Relaxed surfaces of NiAl (Pm-3m)

Miller indices refer to the conventional cell with roughly a = 2.9 Å. A slab's termination, or an adsorbate's site, needn't be the most stable one. Unless it was free, the lattice is the bulk crystal's, which may come from another functional.

A (110) slab with O2H added as an adsorbate (Al20HNi20O2), relaxed in RPBE with the first 24 atoms held:
43
Lattice="5.8322 4.124 0 -5.8322 4.124 0 0 0 22.228" pbc="T T F"
Al -1.458 2.062 5.669
Al 1.458 2.062 5.669
Al -1.458 6.186 5.669
Al 1.458 6.186 5.669
Ni 0 0 5.828
Ni -2.916 4.124 5.828
Ni 0 4.124 5.828
Ni 2.916 4.124 5.828
Ni -2.916 2.062 7.829
Ni 0 2.062 7.829
Ni 2.916 2.062 7.829
Al -4.374 4.124 7.788
Al -1.458 4.124 7.788
Al 1.458 4.124 7.788
Al 4.374 4.124 7.788
Ni 0 6.186 7.829
Ni 0 0 9.864
Al -1.458 2.062 9.864
Al 1.458 2.062 9.864
Ni -2.916 4.124 9.864
Ni 0 4.124 9.864
Ni 2.916 4.124 9.864
Al -1.458 6.186 9.864
Al 1.458 6.186 9.864
Ni -0.005 2.019 11.92
Al -4.377 4.128 11.917
Al -1.449 4.109 11.871
Al 1.454 4.107 11.902
Al 4.377 4.123 11.942
Ni -0.005 6.172 11.906
Ni 2.883 6.179 11.926
Ni -2.861 6.203 12.036
Ni -2.862 4.123 13.794
Ni -0.025 4.09 13.805
Ni 0.021 0.178 13.911
Ni 2.86 4.287 13.863
Al -1.463 2.135 14.086
Al 1.458 2.127 14.101
Al 1.432 6.244 14.126
Al -1.429 6.161 14.257
O 0.02 6.816 15.145
O 2.912 2.576 15.379
H 2.924 2.858 16.312

A (110) slab with O2H added as an adsorbate (Al20HNi20O2), relaxed in RPBE with the first 24 atoms held:
43
Lattice="5.8322 4.124 0 -5.8322 4.124 0 0 0 22.228" pbc="T T F"
Al -1.458 2.062 5.669
Al 1.458 2.062 5.669
Al -1.458 6.186 5.669
Al 1.458 6.186 5.669
Ni 0 0 5.828
Ni -2.916 4.124 5.828
Ni 0 4.124 5.828
Ni 2.916 4.124 5.828
Ni -2.916 2.062 7.829
Ni 0 2.062 7.829
Ni 2.916 2.062 7.829
Al -4.374 4.124 7.788
Al -1.458 4.124 7.788
Al 1.458 4.124 7.788
Al 4.374 4.124 7.788
Ni 0 6.186 7.829
Ni 0 0 9.864
Al -1.458 2.062 9.864
Al 1.458 2.062 9.864
Ni -2.916 4.124 9.864
Ni 0 4.124 9.864
Ni 2.916 4.124 9.864
Al -1.458 6.186 9.864
Al 1.458 6.186 9.864
Ni -2.906 2.089 11.887
Al -4.389 4.143 11.858
Al -1.484 4.147 11.942
Al 1.444 4.152 11.928
Al 4.415 4.161 11.919
Ni 0.044 2.116 11.962
Ni 2.914 2.097 11.985
Ni -0.048 6.194 11.995
Ni 2.982 4.154 13.842
Ni -3.083 3.983 13.858
Ni -5.713 4.108 13.924
Ni -0.089 4.112 13.947
Al -1.477 2.039 14
Al 1.497 6.066 13.966
Al 1.463 2.27 14.136
Al -1.443 6.335 14.131
O -4.248 4.915 15.115
O -0.932 5.331 15.557
H -1.612 4.875 16.084
